Relaxed structures: P-3m1 Mg3Sb2(10-11) on P63mc CdS(10-10)

3 cells of Mg3Sb2(10-11) on 4 of CdS(10-10), with [1-10-1] along [2-42-3]; the film is strained by +1.0% and −1.1% in the plane and +0.5% along its normal. The learned potential PET-MAD placed the film on the substrate, for up to three pairs of terminations. DFT then relaxed up to 6 Å on each side of the interface, with the rest of the substrate held and the rest of the film rigid, and the same atoms of each slab alone.

The interface (48 Cd, 63 Mg, 48 S and 42 Sb atoms), relaxed in r2SCAN+rVV10:
201
Lattice="8.2985 6.7608 0 -8.2985 6.7608 0 0 0 57.6" pbc="T T F"
S -2.075 4.019 6.914
S 2.075 4.019 6.914
S -2.075 10.78 6.914
S 2.075 10.78 6.914
Cd -6.221 6.305 7.666
Cd -2.071 6.305 7.666
Cd 2.078 6.305 7.666
Cd 6.227 6.305 7.666
Cd 0 3.365 8.155
Cd -4.149 10.125 8.155
Cd 0 10.125 8.155
Cd 4.149 10.125 8.155
S 0.002 0.775 8.303
S -4.147 7.536 8.303
S 0.002 7.536 8.303
S 4.151 7.536 8.303
S -4.149 4.176 10.62
S 0 4.176 10.62
S 4.149 4.176 10.62
S 0 10.937 10.62
Cd -4.149 6.713 10.722
Cd 0 6.713 10.722
Cd 4.149 6.713 10.722
Cd 0 13.474 10.722
Cd -2.075 3.383 11.846
Cd 2.075 3.383 11.846
S -6.224 7.603 11.846
S -2.075 7.603 11.846
S 2.075 7.603 11.846
S 6.224 7.603 11.846
Cd -2.075 10.144 11.846
Cd 2.075 10.144 11.846
S -2.075 4.223 14.242
S 2.075 4.223 14.242
Cd -6.224 6.764 14.242
Cd -2.075 6.764 14.242
Cd 2.075 6.764 14.242
Cd 6.224 6.763 14.242
S -2.075 10.984 14.242
S 2.075 10.984 14.242
S 0 0.842 15.44
Cd -4.149 3.383 15.44
Cd 0 3.383 15.44
Cd 4.149 3.383 15.44
S -4.149 7.603 15.44
S 0 7.603 15.44
S 4.149 7.603 15.44
Cd 0 10.144 15.44
Cd 0 0.003 17.835
S -4.149 4.223 17.835
S 0 4.223 17.835
S 4.149 4.223 17.835
Cd -4.149 6.763 17.835
Cd 0 6.764 17.835
Cd 4.149 6.763 17.835
S 0 10.984 17.835
Cd -2.075 3.383 19.033
Cd 2.075 3.383 19.033
S -6.224 7.603 19.033
S -2.075 7.603 19.033
S 2.075 7.603 19.033
S 6.224 7.603 19.033
Cd -2.075 10.144 19.033
Cd 2.075 10.144 19.033
S -2.075 4.223 21.429
S 2.075 4.223 21.429
Cd -6.224 6.764 21.429
Cd -2.075 6.764 21.429
Cd 2.075 6.764 21.429
Cd 6.224 6.763 21.429
S -2.075 10.984 21.429
S 2.075 10.984 21.429
S -4.155 7.778 22.441
Cd 4.151 9.954 22.492
S -0.038 0.891 22.602
S -0.032 7.573 22.606
Cd 0.013 3.424 22.667
Cd 4.172 3.574 22.71
S 4.145 7.45 22.682
Cd -0.015 10.125 22.651
Cd -4.044 6.633 24.618
S -3.797 4.17 24.789
Cd -0.076 6.737 25.006
Cd 7.811 6.806 24.965
S -0.131 11.043 25.03
S 0.491 4.205 25.218
S 4.504 4.24 25.154
Cd 3.992 6.816 25.229
S -6.353 7.109 25.682
S 1.892 8.118 25.704
Cd 2.708 2.698 25.897
Cd 2.24 10.736 25.877
S -2.245 7.258 26.231
Cd -1.813 3.67 26.342
S 6.011 7.906 26.299
Cd -1.755 9.767 26.515
Mg 1.302 4.485 27.732
Mg -6.525 6.65 28.08
Mg 1.755 8.61 28.073
Sb -5.057 4.259 28.605
Mg -2.917 6.719 28.654
Mg 5.384 8.287 28.749
Sb -5.113 9.052 28.738
Sb 3.169 6.324 28.785
Sb -1.164 4.297 29.102
Sb -0.917 8.915 29.234
Mg 5.323 4.421 29.46
Sb 7.511 6.509 29.451
Mg 0.502 2.182 30.058
Mg 0.463 6.468 30.054
Mg 0.698 11.034 30.092
Mg -4.707 4.304 31.447
Mg 3.486 6.566 31.529
Mg -4.779 8.861 31.523
Sb -3.226 6.597 32.155
Sb 5.067 8.8 32.176
Sb 5.071 4.326 32.282
Mg 7.259 6.571 32.401
Mg -1.151 8.876 32.57
Mg -1.251 4.286 32.654
Sb 0.883 6.573 32.845
Sb 0.941 2.108 32.868
Sb 0.987 11.072 32.898
Mg 2.47 4.331 33.589
Mg -5.829 6.584 33.589
Mg 2.47 8.838 33.589
Mg -2.867 6.561 34.981
Mg 5.432 8.815 34.981
Mg -2.867 11.068 34.981
Sb -1.317 4.299 35.667
Sb 6.981 6.553 35.667
Sb -1.317 8.806 35.667
Mg 0.764 2.067 36.024
Mg 0.764 6.574 36.024
Mg 0.764 11.081 36.024
Sb 2.842 4.34 36.382
Sb -5.457 6.594 36.382
Sb 2.842 8.848 36.382
Mg -3.912 4.331 37.07
Mg 4.387 6.584 37.07
Mg -3.912 8.838 37.07
Mg -0.95 4.308 38.462
Mg 7.349 6.561 38.462
Mg -0.95 8.815 38.462
Sb 0.6 2.046 39.147
Sb 0.6 6.553 39.147
Sb 0.6 11.06 39.147
Mg 2.681 4.321 39.504
Mg -5.617 6.574 39.504
Mg 2.681 8.828 39.504
Sb -3.54 4.34 39.863
Sb 4.759 6.594 39.863
Sb -3.54 8.848 39.863
Mg -1.994 2.077 40.551
Mg -1.994 6.584 40.551
Mg -1.994 11.091 40.551
Mg 0.968 2.054 41.942
Mg 0.968 6.561 41.942
Mg 0.968 11.068 41.942
Sb 2.517 4.299 42.628
Sb -5.781 6.553 42.628
Sb 2.517 8.806 42.628
Mg -3.7 4.321 42.985
Mg 4.599 6.574 42.985
Mg -3.7 8.828 42.985
Sb -1.623 2.087 43.343
Sb -1.623 6.594 43.343
Sb -1.622 11.101 43.343
Mg -0.077 4.331 44.031
Mg -0.077 8.838 44.031
Mg -0.077 13.345 44.031
Mg 2.885 4.308 45.423
Mg -5.414 6.561 45.423
Mg 2.885 8.815 45.423
Sb -3.864 4.299 46.109
Sb 4.434 6.553 46.109
Sb -3.864 8.806 46.109
Mg -1.835 2.059 46.612
Mg -1.835 6.566 46.612
Mg -1.835 11.074 46.612
Sb 0.304 4.308 46.798
Sb -7.994 6.562 46.798
Sb 0.304 8.816 46.798
Mg 1.879 2.054 47.54
Mg 1.879 6.561 47.54
Mg 1.879 11.068 47.54
Mg -3.445 4.311 48.886
Mg 4.854 6.565 48.886
Mg -3.445 8.818 48.886
Sb -1.952 2.058 49.745
Mg 0.058 4.32 49.678
Sb -1.952 6.565 49.745
Mg 0.058 8.827 49.678
Sb -1.952 11.072 49.745
Mg 0.058 13.334 49.678
Sb 2.136 2.059 50.367
Sb 2.136 6.566 50.367
Sb 2.136 11.073 50.367
Mg 3.695 4.31 50.751
Mg -4.603 6.563 50.751
Mg 3.695 8.817 50.751

The strained slab of P-3m1 Mg3Sb2(10-11) alone (63 Mg and 42 Sb atoms), relaxed in r2SCAN+rVV10:
105
Lattice="8.2985 6.7608 0 -8.2985 6.7608 0 0 0 35.84" pbc="T T F"
Mg 1.695 4.297 6.663
Mg -6.602 6.551 6.665
Mg 1.696 8.804 6.664
Sb -5.047 4.297 7.04
Sb 3.252 6.55 7.04
Sb -5.046 8.805 7.04
Sb -0.944 4.298 7.662
Mg -2.959 6.548 7.746
Sb 7.355 6.552 7.663
Sb -0.944 8.805 7.662
Mg 5.339 8.803 7.746
Mg -2.96 11.055 7.746
Mg 0.532 2.045 8.54
Mg 0.532 6.551 8.54
Mg 0.532 11.058 8.539
Mg -4.789 4.303 9.865
Mg 3.509 6.556 9.865
Mg -4.789 8.81 9.865
Sb 5.07 4.301 10.617
Sb -3.229 6.555 10.617
Sb 5.069 8.809 10.617
Mg -1.074 4.3 10.81
Mg 7.225 6.554 10.806
Mg -1.074 8.807 10.807
Sb 0.967 2.053 11.316
Sb 0.967 6.56 11.316
Sb 0.966 11.067 11.316
Mg 2.501 4.309 11.988
Mg -5.797 6.562 11.988
Mg 2.501 8.816 11.988
Mg -2.835 6.539 13.38
Mg 5.463 8.793 13.38
Mg -2.835 11.046 13.38
Sb -1.286 4.277 14.066
Sb 7.013 6.531 14.066
Sb -1.286 8.784 14.066
Mg 0.796 2.045 14.422
Mg 0.796 6.552 14.422
Mg 0.796 11.059 14.422
Sb 2.873 4.318 14.781
Sb -5.425 6.572 14.781
Sb 2.873 8.825 14.781
Mg -3.88 4.309 15.469
Mg 4.419 6.562 15.469
Mg -3.88 8.816 15.469
Mg -0.918 4.285 16.861
Mg 7.381 6.539 16.861
Mg -0.918 8.793 16.861
Sb 0.632 2.024 17.546
Sb 0.632 6.531 17.546
Sb 0.632 11.038 17.546
Mg 2.713 4.298 17.903
Mg -5.585 6.552 17.903
Mg 2.713 8.806 17.903
Sb -3.508 4.318 18.262
Sb 4.79 6.572 18.262
Sb -3.508 8.825 18.262
Mg -1.963 2.055 18.95
Mg -1.963 6.562 18.95
Mg -1.963 11.069 18.95
Mg 0.999 2.032 20.341
Mg 0.999 6.539 20.341
Mg 0.999 11.046 20.341
Sb 2.549 4.277 21.027
Sb -5.75 6.531 21.027
Sb 2.549 8.784 21.027
Mg -3.668 4.298 21.384
Mg 4.63 6.552 21.384
Mg -3.668 8.806 21.384
Sb -1.591 2.065 21.742
Sb -1.591 6.572 21.742
Sb -1.591 11.079 21.742
Mg -0.045 4.309 22.43
Mg -0.045 8.816 22.43
Mg -0.045 13.323 22.43
Mg 2.917 4.285 23.822
Mg -5.382 6.539 23.822
Mg 2.917 8.793 23.822
Sb -3.832 4.277 24.508
Sb 4.466 6.531 24.508
Sb -3.832 8.784 24.508
Mg -1.804 2.037 25.011
Mg -1.804 6.544 25.011
Mg -1.804 11.052 25.011
Sb 0.336 4.286 25.197
Sb -7.963 6.54 25.197
Sb 0.336 8.793 25.197
Mg 1.91 2.032 25.939
Mg 1.91 6.539 25.939
Mg 1.911 11.046 25.939
Mg -3.413 4.289 27.285
Mg 4.886 6.543 27.285
Mg -3.413 8.796 27.285
Sb -1.92 2.036 28.144
Mg 0.09 4.298 28.076
Sb -1.92 6.543 28.144
Mg 0.09 8.805 28.076
Sb -1.921 11.05 28.144
Mg 0.09 13.312 28.076
Sb 2.168 2.037 28.766
Sb 2.168 6.544 28.766
Sb 2.168 11.051 28.766
Mg 3.727 4.288 29.15
Mg -4.571 6.541 29.15
Mg 3.727 8.795 29.15
